Relaxed structures from a DFT study of the 180° domain wall on (10-10) in wurtzite Al0.741Sc0.130Y0.130N

They can include metastable forms and reference structures, such as a clean host or a free molecule. Learned potentials proposed many of the starting structures, and made any amorphous part.

The alloy with the wall at one place (Al80N108Sc14Y14), relaxed in r2SCAN+rVV10:
216
Lattice="10.1007 0 0.0021 0 9.7872 -0.012 0.0047 1.6017 25.4154" pbc="T T T"
N 2.722 8.613 0.842
Al 4.69 2.408 0.926
N 2.779 2.639 0.853
N 7.796 2.587 0.871
N 7.724 8.685 0.861
Al 4.705 8.786 0.897
Al 9.689 2.466 0.995
Al 4.687 5.667 1.024
Sc 9.793 8.748 0.996
N 2.798 5.646 1.141
Al 9.834 5.599 1.09
N 7.913 5.672 1.147
N 5.166 0.709 1.63
Sc 7.331 0.718 1.743
Y 2.15 0.751 1.763
N 9.973 0.821 1.917
N 0.273 3.987 1.889
N 5.308 4.012 1.875
Al 2.172 4.074 1.869
Al 7.23 4.096 1.868
N 5.29 7.23 1.921
Al 7.214 7.212 1.945
Al 2.213 7.178 1.986
N 0.332 7.081 2.059
N 7.891 4.215 3.628
N 2.742 4.133 3.653
Al 4.628 4.089 3.731
Al 9.765 4.052 3.718
N 7.705 0.529 3.805
Y 4.804 0.635 3.785
Al 9.643 0.685 3.8
Al 4.698 7.136 3.755
N 2.765 7.25 3.837
N 7.869 7.203 3.772
Al 9.754 7.165 3.82
N 2.596 0.585 3.874
N 0.034 2.374 4.597
Al 7.231 5.651 4.647
N 5.466 8.549 4.613
Sc 2.237 2.401 4.715
N 0.267 5.594 4.747
Al 2.187 5.608 4.678
N 5.312 5.586 4.688
Al 7.304 8.72 4.716
N 0.114 8.823 4.71
Al 2.045 8.82 4.728
Y 7.274 2.476 4.775
N 4.958 2.598 4.817
N 2.864 5.415 6.466
N 7.792 5.512 6.497
N 2.605 8.904 6.516
Al 4.765 5.478 6.576
Al 9.707 5.597 6.552
Y 4.842 8.761 6.636
Al 9.65 8.788 6.589
Al 4.596 2.442 6.656
Sc 9.916 2.385 6.698
N 7.697 8.806 6.652
N 2.613 2.292 6.774
N 7.899 2.409 6.834
N 5.402 0.943 7.407
Sc 2.137 7.143 7.444
N 0.173 0.5 7.51
Al 2.059 0.609 7.513
Al 7.273 0.794 7.522
Al 2.206 3.983 7.538
Al 7.269 7.048 7.529
N 0.057 7.193 7.49
N 5.304 3.949 7.569
Al 7.22 3.98 7.571
N 0.326 4.218 7.598
N 5.369 6.911 7.692
Al 9.735 0.703 9.285
N 7.819 0.882 9.31
N 2.852 3.796 9.304
N 7.873 6.891 9.298
N 2.474 0.628 9.366
Al 4.733 3.939 9.407
N 7.836 4.005 9.358
Al 9.735 4.082 9.356
Al 9.743 7.061 9.369
N 2.81 7.338 9.369
Y 4.721 0.748 9.514
Al 4.719 7.167 9.47
N 0.117 2.372 9.988
Al 2.007 2.313 10.097
Al 7.124 5.468 10.241
Al 2.03 8.807 10.23
Al 7.377 2.434 10.267
N 5.094 5.549 10.339
N 0.01 8.803 10.303
N 5.498 2.563 10.441
N 0.271 5.576 10.387
Sc 2.418 5.565 10.36
Y 7.566 8.797 10.37
N 5.308 8.636 10.47
N 2.105 2.378 11.939
Sc 0.031 2.351 12.11
N 7.201 5.312 12.088
N 2.204 8.669 12.071
N 7.637 2.32 12.239
Al 5.312 5.508 12.233
Al 5.592 2.352 12.279
Al 0.424 5.648 12.319
Al 0.315 8.772 12.282
Al 5.434 8.87 12.345
N 2.328 5.694 12.432
N 7.307 9.028 12.539
Sc 2.793 3.857 13.132
N 4.88 3.879 13.087
Al 7.975 3.972 13.138
Al 2.909 7.297 13.15
N 9.873 4.118 13.221
Y 7.795 7.062 13.25
N 4.886 7.221 13.195
N 9.985 7.216 13.214
Y 2.686 10.479 13.194
N 4.946 10.551 13.153
N 9.944 10.355 13.303
Al 7.978 10.544 13.298
N 2.278 7.559 14.928
N 7.279 0.953 15.049
N 7.57 4.03 15.005
Al 0.39 7.369 15.035
N 2.143 3.625 15.072
Al 0.262 3.875 15.059
Sc 5.441 3.891 15.05
Al 5.337 7.226 15.097
Al 5.39 10.536 15.052
Al 0.33 10.472 15.188
N 7.225 7.064 15.333
N 2.187 10.479 15.378
N 4.747 5.621 15.809
N 9.817 2.292 16.05
Al 7.929 2.434 15.985
Y 2.57 5.597 15.955
Al 8.062 5.555 16.048
N 10.07 5.623 15.976
N 4.843 8.905 15.955
Sc 7.791 8.908 15.991
Al 2.819 2.242 16.134
N 4.705 2.192 16.085
Al 2.895 8.925 16.064
N 9.891 8.871 16.052
N 7.171 2.575 17.707
N 7.532 5.483 17.841
Al 0.448 8.872 17.849
Al 0.412 2.303 17.858
Al 5.294 2.259 17.887
Y 5.299 5.494 17.914
Al 0.343 5.567 17.906
N 2.361 8.841 17.926
Al 5.293 8.941 17.86
N 7.154 8.871 17.886
N 2.289 2.316 17.962
N 2.306 5.553 18.2
N 9.948 7.246 18.615
Al 7.951 3.939 18.748
N 9.847 3.904 18.662
Sc 7.892 7.233 18.808
N 4.765 7.425 18.768
Al 2.884 7.265 18.892
Al 2.852 10.492 18.879
N 4.822 10.482 18.894
N 10.095 10.471 18.863
Y 7.858 10.625 18.883
N 4.697 3.645 18.957
Al 2.835 3.846 18.958
N 7.402 3.86 20.642
Al 5.403 3.788 20.68
Sc 0.228 3.858 20.719
Sc 5.278 7.306 20.73
N 2.318 10.51 20.737
N 2.297 3.856 20.77
Y 0.296 7.244 20.781
N 2.56 7.262 20.78
Al 0.4 10.51 20.775
Al 5.329 10.529 20.814
N 7.49 7.222 20.904
N 7.202 10.536 20.955
N 4.764 5.413 21.329
Al 2.894 5.489 21.529
Al 2.89 2.31 21.712
N 4.807 2.319 21.744
Al 7.906 5.47 21.656
Al 2.913 8.941 21.666
Al 7.871 8.967 21.729
N 9.792 2.191 21.758
Al 7.886 2.291 21.77
N 4.766 9.019 21.779
N 9.768 9.072 21.771
N 9.794 5.45 21.873
N 7.359 5.318 23.404
N 2.393 5.449 23.4
N 2.226 9.016 23.398
Y 5.181 5.525 23.489
Al 0.367 8.972 23.516
N 7.232 9.06 23.46
Al 0.337 2.288 23.558
N 2.242 2.287 23.559
Al 5.408 2.256 23.589
N 7.33 2.327 23.612
Al 0.443 5.472 23.589
Al 5.361 8.97 23.573
Al 2.842 3.886 24.405
Al 7.966 3.918 24.406
Y 7.867 7.209 24.394
Al 2.877 10.461 24.376
N 4.779 10.495 24.435
Al 7.899 10.492 24.394
N 9.825 10.493 24.376
N 4.721 3.701 24.502
N 9.931 3.904 24.497
N 0.135 7.22 24.524
Sc 2.596 7.292 24.508
N 4.865 7.441 24.57

The alloy with the wall at one place (Al80N108Sc14Y14), relaxed in r2SCAN+rVV10:
216
Lattice="10.1007 0 0 0 9.7872 0 0.01 1.5706 25.4173" pbc="T T T"
N 2.725 8.629 0.848
Al 4.691 2.417 0.928
N 2.778 2.649 0.851
N 7.799 2.589 0.877
N 7.729 8.704 0.871
Al 4.709 8.8 0.904
Al 9.694 2.471 1
Al 4.689 5.676 1.002
Sc 9.8 8.766 1.002
Al 9.836 5.611 1.092
N 2.798 5.66 1.13
N 7.919 5.681 1.142
N 5.157 0.722 1.653
Sc 7.325 0.729 1.759
Y 2.17 0.764 1.78
N 5.313 4.032 1.849
N 9.992 0.834 1.931
N 0.27 3.998 1.896
Al 2.167 4.088 1.857
Al 7.235 4.106 1.866
N 5.296 7.232 1.897
Al 7.22 7.221 1.941
Al 2.215 7.19 1.979
N 0.336 7.095 2.064
N 2.738 4.154 3.634
N 7.893 4.226 3.63
Al 4.63 4.124 3.693
Al 9.767 4.065 3.73
Al 4.706 7.144 3.723
N 7.725 0.554 3.82
Y 4.816 0.668 3.823
Al 9.658 0.707 3.814
N 7.887 7.21 3.767
Al 9.766 7.18 3.829
N 2.771 7.268 3.832
N 2.602 0.614 3.899
N 5.503 8.549 4.548
N 0.038 2.39 4.626
Al 7.23 5.665 4.641
Sc 2.225 2.436 4.715
Al 2.183 5.619 4.66
N 5.312 5.607 4.671
Al 7.334 8.732 4.702
N 0.124 8.841 4.742
Al 2.05 8.837 4.726
Y 7.284 2.494 4.793
N 4.975 2.665 4.765
N 0.267 5.614 4.759
N 2.86 5.396 6.439
N 7.792 5.513 6.507
N 2.638 8.898 6.51
Al 4.596 2.479 6.583
Al 4.752 5.452 6.555
Al 9.698 5.597 6.572
Y 4.85 8.698 6.553
Al 9.686 8.799 6.648
N 7.729 8.803 6.652
N 2.661 2.312 6.775
Sc 9.918 2.339 6.752
N 7.921 2.403 6.861
N 5.395 0.921 7.117
Al 7.248 0.781 7.448
Sc 2.15 7.131 7.407
Al 2.178 0.623 7.487
Al 2.195 3.988 7.501
N 0.296 4.185 7.547
Al 7.281 7.051 7.513
N 0.034 7.186 7.535
N 0.289 0.479 7.605
N 5.285 3.933 7.557
Al 7.228 3.977 7.559
N 5.337 6.877 7.637
Y 5.029 0.767 9.317
N 7.261 0.906 9.291
N 2.489 0.667 9.437
N 2.263 3.895 9.368
Al 0.36 3.997 9.414
N 7.349 3.974 9.432
N 7.382 6.963 9.39
N 2.216 7.291 9.42
Al 0.461 0.645 9.462
Al 5.41 4.011 9.492
Al 5.452 7.029 9.502
Al 0.308 7.225 9.468
N 9.836 2.315 10.06
Al 7.937 2.369 10.175
Al 2.838 2.409 10.309
Al 7.977 5.473 10.333
Y 7.83 8.904 10.309
N 4.845 5.544 10.408
Sc 2.785 5.596 10.403
N 9.938 5.578 10.426
N 4.846 8.598 10.435
Al 2.88 8.744 10.362
N 10.056 8.869 10.41
N 4.741 2.566 10.489
N 2.106 2.394 11.988
Sc 0.083 2.338 12.143
N 7.286 5.35 12.078
N 2.324 8.685 12.132
Al 5.521 2.345 12.206
N 7.546 2.323 12.156
Al 5.404 5.507 12.203
Al 0.386 5.64 12.325
Al 0.424 8.778 12.259
Al 5.358 8.874 12.291
N 2.268 5.701 12.42
N 7.215 9.062 12.396
N 4.931 3.904 13.087
Al 7.948 3.955 13.13
Sc 2.823 3.896 13.153
N 9.852 4.096 13.229
Y 7.793 7.145 13.216
N 4.915 7.202 13.193
N 9.997 7.24 13.203
Al 2.931 7.266 13.193
Al 7.922 10.542 13.234
N 4.932 10.556 13.161
N 9.93 10.34 13.3
Y 2.701 10.506 13.273
N 7.565 4.007 15.005
Al 0.389 7.356 15.033
N 2.28 7.533 14.957
Al 5.395 10.522 15.046
N 7.286 10.711 15.007
N 2.146 3.607 15.071
Al 0.256 3.859 15.059
Sc 5.448 3.879 15.053
Al 5.348 7.211 15.091
Al 0.305 10.455 15.194
N 7.238 7.063 15.309
N 2.162 10.459 15.425
N 4.747 5.613 15.814
Al 7.926 2.411 15.975
Al 8.063 5.545 16.028
Y 2.567 5.577 15.982
N 10.07 5.608 15.973
N 4.843 8.892 15.957
Sc 7.793 8.896 16.003
N 4.701 2.173 16.084
N 9.811 2.279 16.053
Al 2.894 8.905 16.086
N 9.886 8.851 16.059
Al 2.816 2.228 16.15
N 7.169 2.557 17.7
N 7.536 5.475 17.828
Al 5.292 2.247 17.886
Al 0.409 2.292 17.862
Y 5.304 5.487 17.916
Al 0.331 5.558 17.91
N 2.36 8.829 17.944
Al 0.447 8.861 17.855
Al 5.29 8.931 17.865
N 7.152 8.859 17.895
N 2.287 2.311 17.973
N 2.297 5.545 18.218
N 9.944 7.237 18.621
Al 7.949 3.928 18.739
N 9.843 3.892 18.662
Sc 7.89 7.22 18.813
N 4.765 7.415 18.774
Al 2.884 7.255 18.905
Al 2.849 10.484 18.887
N 4.82 10.473 18.898
N 10.095 10.462 18.866
Y 7.857 10.616 18.888
N 4.697 3.638 18.956
Al 2.835 3.839 18.968
N 7.401 3.857 20.638
Al 5.404 3.783 20.68
Sc 0.227 3.855 20.72
Sc 5.277 7.303 20.737
N 2.317 10.508 20.743
N 2.296 3.851 20.776
Y 0.296 7.242 20.787
N 2.562 7.259 20.791
Al 0.399 10.507 20.78
Al 5.329 10.527 20.816
N 7.489 7.219 20.911
N 7.202 10.534 20.959
N 4.764 5.408 21.33
Al 2.894 5.484 21.533
Al 2.891 2.307 21.717
N 4.807 2.317 21.747
Al 7.906 5.465 21.658
Al 2.914 8.941 21.672
Al 7.87 8.967 21.735
N 9.792 2.189 21.759
Al 7.886 2.29 21.773
N 4.767 9.02 21.781
N 9.767 9.07 21.775
N 9.793 5.447 21.873
N 7.361 5.314 23.406
N 2.392 5.445 23.401
N 2.226 9.021 23.403
Y 5.184 5.519 23.489
Al 0.368 8.975 23.521
N 7.234 9.063 23.467
Al 0.338 2.289 23.561
N 2.243 2.287 23.562
Al 5.41 2.256 23.591
N 7.332 2.328 23.614
Al 0.444 5.469 23.592
Al 5.362 8.974 23.575
Al 2.842 3.885 24.406
Al 7.969 3.916 24.412
Y 7.873 7.207 24.39
Al 2.879 10.466 24.381
N 4.781 10.498 24.44
Al 7.901 10.496 24.402
N 9.827 10.496 24.38
N 4.721 3.698 24.506
N 9.933 3.904 24.501
N 0.139 7.221 24.524
Sc 2.595 7.292 24.499
N 4.86 7.44 24.553

The alloy with the wall at one place (Al80N108Sc14Y14), relaxed in r2SCAN+rVV10:
216
Lattice="10.1007 0 0 0 9.7872 0 0.01 1.5706 25.4173" pbc="T T T"
Al 4.7 2.405 0.929
N 2.788 2.637 0.86
N 7.804 2.586 0.872
N 2.732 8.613 0.85
N 7.734 8.683 0.864
Al 4.715 8.785 0.901
Al 9.698 2.465 0.992
Al 4.697 5.666 1.024
Sc 9.803 8.744 0.995
N 2.808 5.646 1.144
Al 9.843 5.598 1.092
N 7.923 5.671 1.151
N 5.18 0.707 1.633
Sc 7.345 0.716 1.745
Y 2.159 0.75 1.771
N 9.981 0.817 1.913
N 0.283 3.986 1.888
N 5.32 4.012 1.872
Al 2.181 4.074 1.87
Al 7.243 4.095 1.871
N 5.302 7.229 1.922
Al 2.225 7.178 1.992
Al 7.226 7.211 1.95
N 0.344 7.079 2.066
N 7.908 4.21 3.63
Al 9.783 4.048 3.718
N 2.755 4.136 3.65
Al 4.64 4.091 3.723
N 7.722 0.528 3.808
Y 4.823 0.628 3.788
Al 9.66 0.684 3.799
Al 4.714 7.133 3.755
N 7.888 7.201 3.775
Al 9.773 7.163 3.828
N 2.781 7.251 3.842
N 2.617 0.582 3.878
N 0.067 2.37 4.584
N 5.489 8.541 4.613
Sc 2.272 2.401 4.719
Al 2.201 5.606 4.678
N 5.333 5.583 4.681
Al 7.254 5.648 4.651
Al 7.328 8.718 4.721
N 0.134 8.826 4.722
Al 2.064 8.822 4.737
Y 7.277 2.474 4.774
N 4.961 2.6 4.806
N 0.283 5.589 4.755
N 2.879 5.409 6.459
N 7.819 5.51 6.501
N 2.629 8.911 6.526
Al 4.621 2.446 6.648
Al 4.783 5.472 6.559
Al 9.732 5.585 6.567
Y 4.869 8.755 6.631
Al 9.676 8.791 6.605
Sc 9.938 2.374 6.674
N 7.725 8.801 6.657
N 2.644 2.288 6.782
N 7.928 2.413 6.819
N 5.454 0.945 7.365
Sc 2.166 7.141 7.447
N 0.185 0.512 7.545
Al 2.069 0.611 7.528
Al 7.327 0.799 7.523
Al 2.225 3.981 7.541
Al 7.297 7.042 7.53
N 0.089 7.191 7.496
N 5.331 3.956 7.555
Al 7.25 3.975 7.575
N 0.341 4.182 7.611
N 5.39 6.896 7.681
N 7.873 0.906 9.319
N 2.879 3.847 9.296
N 7.908 6.914 9.297
N 2.483 0.628 9.375
Y 4.713 0.747 9.434
Al 9.81 0.717 9.352
Al 4.768 3.991 9.391
N 7.856 3.976 9.359
Al 9.765 4.026 9.374
Al 9.771 7.094 9.37
N 2.823 7.307 9.374
Al 4.744 7.117 9.451
Al 2.135 2.33 10.177
N 0.244 2.372 10.157
Al 7.316 2.43 10.294
Al 7.22 5.47 10.28
Al 2.081 8.804 10.288
Y 7.489 8.815 10.339
N 5.456 2.556 10.377
N 0.269 5.567 10.354
Sc 2.347 5.568 10.37
N 5.239 5.559 10.402
N 5.288 8.631 10.412
N 0.094 8.807 10.358
N 2.884 2.404 11.894
N 7.911 5.325 12.015
N 2.764 8.659 12.032
Al 4.783 2.434 12.094
N 7.708 2.322 12.187
Sc 9.796 2.284 12.218
Al 9.793 5.51 12.162
Al 4.686 8.693 12.176
Al 4.738 5.649 12.283
Al 9.824 8.929 12.319
N 2.85 5.732 12.387
N 7.967 9.127 12.454
Al 7.263 3.922 13.043
N 5.281 3.98 13.033
Al 7.128 0.817 13.141
Sc 2.331 3.93 13.14
N 0.086 7.194 13.114
Al 2.115 7.28 13.091
N 5.11 10.484 13.085
N 0.233 4.031 13.189
Y 7.533 7.137 13.199
N 5.261 7.237 13.196
N 0.311 10.417 13.287
Y 2.574 10.457 13.264
N 2.161 7.585 14.941
N 7.166 0.961 15.008
N 7.506 4.031 14.961
Al 0.286 3.87 15.085
Sc 5.349 3.901 15.078
Al 5.363 7.251 15.099
Al 0.282 7.353 15.07
Al 5.302 10.519 15.12
N 2.211 3.658 15.169
Al 0.37 10.488 15.187
N 7.29 7.106 15.344
N 2.222 10.493 15.475
N 4.753 5.669 15.823
Al 7.892 2.434 15.929
N 9.797 2.295 16.034
Al 8.031 5.538 16.016
N 10.034 5.604 15.965
Y 2.582 5.659 15.973
N 4.799 8.883 15.976
N 9.87 8.906 16.046
Sc 7.795 8.966 15.969
N 4.686 2.19 16.125
Al 2.861 8.907 16.094
Al 2.824 2.254 16.209
N 7.172 2.562 17.688
N 7.514 5.472 17.823
Al 0.392 2.3 17.865
Al 5.299 2.254 17.908
Y 5.288 5.494 17.931
Al 0.323 5.559 17.901
Al 0.43 8.875 17.851
Al 5.281 8.936 17.874
N 7.14 8.884 17.87
N 2.266 2.314 18.012
N 2.341 8.824 17.953
N 2.292 5.553 18.213
N 9.927 7.243 18.592
Al 7.94 3.933 18.734
N 9.834 3.902 18.661
Sc 7.874 7.233 18.775
N 4.758 7.423 18.786
Al 2.875 7.258 18.916
Al 2.839 10.484 18.898
N 4.812 10.477 18.908
N 10.082 10.467 18.867
Y 7.847 10.623 18.887
N 4.69 3.642 18.967
Al 2.825 3.847 18.977
N 7.397 3.855 20.638
Al 5.399 3.785 20.688
Sc 0.223 3.855 20.721
Sc 5.287 7.304 20.742
N 2.291 3.856 20.787
Y 0.275 7.241 20.765
N 2.542 7.257 20.796
Al 0.394 10.506 20.781
N 2.311 10.504 20.753
Al 5.323 10.524 20.824
N 7.496 7.22 20.889
N 7.197 10.532 20.962
N 4.76 5.412 21.334
Al 2.888 5.49 21.541
Al 2.887 2.307 21.722
Al 7.905 5.467 21.652
Al 2.906 8.933 21.676
Al 7.872 8.963 21.73
N 9.79 2.188 21.759
N 4.803 2.316 21.752
Al 7.883 2.288 21.773
N 4.761 9.013 21.786
N 9.768 9.065 21.773
N 9.793 5.449 21.871
N 7.361 5.315 23.401
N 2.396 5.446 23.411
N 2.228 9.014 23.41
Y 5.183 5.521 23.493
Al 0.37 8.966 23.518
N 7.235 9.054 23.462
Al 0.339 2.285 23.561
N 2.244 2.284 23.569
Al 5.41 2.252 23.594
N 7.332 2.323 23.616
Al 0.446 5.471 23.59
Al 5.363 8.966 23.578
Al 2.845 3.882 24.412
Al 7.97 3.916 24.406
Y 7.871 7.204 24.398
Al 2.881 10.459 24.383
N 4.784 10.492 24.439
Al 7.903 10.488 24.396
N 9.829 10.489 24.375
N 4.725 3.697 24.507
N 9.934 3.903 24.494
N 0.139 7.218 24.527
Sc 2.599 7.289 24.514
N 4.871 7.437 24.573

The alloy with the wall at one place (Al80N108Sc14Y14), relaxed in r2SCAN+rVV10:
216
Lattice="10.1007 0 0 0 9.7872 0 0.01 1.5706 25.4173" pbc="T T T"
N 2.727 8.62 0.85
Al 4.698 2.415 0.925
N 2.785 2.645 0.854
N 7.801 2.594 0.878
N 7.731 8.689 0.874
Al 4.71 8.79 0.902
Al 9.694 2.471 0.998
Al 4.693 5.668 1.022
Sc 9.8 8.75 1.003
Al 9.84 5.604 1.097
N 2.804 5.653 1.142
N 7.921 5.676 1.161
N 5.174 0.715 1.629
Sc 7.34 0.723 1.749
Y 2.156 0.759 1.768
N 9.979 0.824 1.918
N 0.279 3.991 1.893
N 5.316 4.018 1.873
Al 2.177 4.08 1.869
Al 7.237 4.1 1.879
N 5.297 7.232 1.919
Al 2.221 7.184 1.991
Al 7.221 7.216 1.955
N 0.341 7.084 2.07
N 2.749 4.142 3.648
N 7.902 4.213 3.637
Al 4.634 4.099 3.721
Al 9.777 4.053 3.722
N 7.717 0.537 3.812
Y 4.817 0.637 3.785
Al 9.654 0.692 3.803
Al 4.708 7.138 3.752
N 7.883 7.207 3.779
Al 9.767 7.168 3.831
N 2.775 7.257 3.842
N 2.611 0.589 3.876
N 0.06 2.376 4.591
N 5.484 8.549 4.605
Sc 2.264 2.408 4.718
Al 2.194 5.612 4.676
N 5.326 5.59 4.679
Al 7.247 5.653 4.654
Al 7.322 8.724 4.721
N 0.127 8.832 4.723
Al 2.057 8.828 4.736
Y 7.27 2.48 4.784
N 4.953 2.609 4.802
N 0.276 5.595 4.759
N 2.871 5.414 6.455
N 7.81 5.515 6.505
N 2.62 8.918 6.525
Al 4.612 2.455 6.64
Al 4.774 5.478 6.555
Al 9.722 5.592 6.569
Y 4.861 8.761 6.62
Al 9.667 8.794 6.606
Sc 9.932 2.382 6.68
N 7.716 8.805 6.656
N 2.634 2.293 6.781
N 7.925 2.422 6.829
N 5.452 0.953 7.345
Sc 2.156 7.146 7.443
N 0.172 0.516 7.547
Al 2.054 0.616 7.524
Al 7.324 0.802 7.524
Al 2.215 3.989 7.537
Al 7.284 7.048 7.53
N 0.08 7.196 7.5
N 5.324 3.962 7.55
Al 7.242 3.983 7.582
N 0.331 4.194 7.619
N 5.377 6.905 7.672
N 7.864 0.906 9.323
N 2.868 3.857 9.288
N 7.894 6.917 9.296
N 2.462 0.633 9.373
Al 9.799 0.717 9.355
Y 4.695 0.756 9.406
Al 4.757 3.995 9.383
N 7.842 3.981 9.374
Al 9.75 4.036 9.382
Al 4.729 7.127 9.439
Al 9.756 7.095 9.375
N 2.807 7.308 9.371
Al 2.128 2.342 10.166
N 0.236 2.38 10.151
Al 7.293 2.425 10.293
Al 7.216 5.481 10.294
Al 2.059 8.804 10.28
Y 7.477 8.814 10.348
N 5.435 2.551 10.366
N 0.247 5.571 10.38
Sc 2.324 5.569 10.367
N 5.231 5.568 10.379
N 5.271 8.651 10.39
N 0.075 8.798 10.366
N 2.875 2.433 11.886
N 7.904 5.367 12.045
N 2.74 8.673 12.019
Al 4.79 2.436 12.098
Al 4.657 8.739 12.144
N 7.693 2.309 12.183
Sc 9.762 2.306 12.191
Al 4.713 5.631 12.233
Al 9.784 5.553 12.208
Al 9.811 8.876 12.341
N 2.826 5.704 12.383
N 7.946 9.06 12.47
N 5.351 4.003 12.971
Sc 2.241 3.929 13.146
Al 7.265 3.92 13.053
N 5.173 7.25 13.132
Al 2.146 7.28 13.124
N 5.148 10.503 13.141
Y 7.371 7.126 13.25
N 0.174 7.193 13.2
N 0.267 10.424 13.249
Y 2.473 10.482 13.21
Al 7.181 10.582 13.203
N 0.157 4.032 13.256
Al 4.675 7.387 14.942
N 2.768 7.563 14.895
N 2.899 3.646 15.05
Sc 4.942 3.844 14.963
N 7.71 3.984 14.991
Al 9.785 10.546 15.047
N 7.893 10.706 14.972
Al 9.722 3.97 15.096
Al 9.852 7.178 15.163
Al 4.736 10.461 15.157
N 8 7.06 15.329
N 2.88 10.498 15.402
N 5.184 5.744 15.766
Y 2.495 5.609 15.93
N 5.295 8.861 15.913
N 5.387 2.155 16.04
N 0.252 2.34 15.976
Al 7.275 2.369 15.954
N 0.263 5.529 15.989
Al 7.211 5.548 15.995
N 0.204 8.91 15.984
Al 2.194 8.933 16.029
Sc 7.414 8.902 15.956
Al 2.221 2.276 16.081
N 7.306 2.489 17.815
Al 5.389 2.226 17.926
Al 0.363 2.313 17.907
N 7.303 5.418 17.851
Al 0.39 5.534 17.881
N 7.189 8.809 17.933
Al 0.393 8.87 17.905
Al 5.31 8.918 17.852
N 2.26 2.303 17.981
Y 5.082 5.504 17.996
N 2.297 8.848 17.953
N 2.41 5.539 18.193
N 9.941 7.198 18.578
N 9.833 3.941 18.675
Al 7.931 3.94 18.754
Sc 7.879 7.137 18.755
N 4.716 7.476 18.804
Al 2.846 7.302 18.915
Al 2.863 10.486 18.854
N 4.832 10.459 18.877
N 10.082 10.472 18.892
N 4.702 3.574 18.972
Al 2.837 3.792 18.973
Y 7.87 10.543 18.957
Al 5.414 3.776 20.687
Sc 0.214 3.861 20.734
N 7.405 3.86 20.666
Sc 5.313 7.322 20.73
N 2.329 10.509 20.734
N 2.284 3.851 20.773
Y 0.238 7.239 20.773
N 2.499 7.262 20.789
Al 0.413 10.512 20.797
Al 5.312 10.524 20.829
N 7.518 7.219 20.89
N 7.177 10.533 21.012
N 4.753 5.421 21.283
Al 2.877 5.497 21.513
Al 2.887 2.309 21.72
Al 7.902 5.464 21.668
Al 2.897 8.93 21.669
N 9.791 2.188 21.768
N 4.8 2.321 21.758
Al 7.882 2.291 21.791
N 4.753 9.006 21.789
Al 7.87 8.963 21.753
N 9.768 9.075 21.78
N 9.79 5.449 21.889
N 7.342 5.315 23.409
N 2.4 5.448 23.397
N 2.225 9.017 23.407
Y 5.164 5.524 23.464
Al 0.367 8.967 23.527
N 7.232 9.047 23.482
Al 0.336 2.288 23.57
N 2.241 2.287 23.567
Al 5.41 2.255 23.599
N 7.331 2.325 23.633
Al 0.449 5.473 23.598
Al 5.359 8.964 23.582
Al 2.845 3.887 24.407
Al 7.963 3.921 24.416
Y 7.861 7.195 24.412
Al 2.878 10.462 24.383
N 4.78 10.493 24.44
Al 7.9 10.487 24.408
N 9.826 10.491 24.383
N 4.725 3.707 24.501
N 9.931 3.907 24.501
N 0.137 7.218 24.532
Sc 2.598 7.291 24.511
N 4.868 7.429 24.569
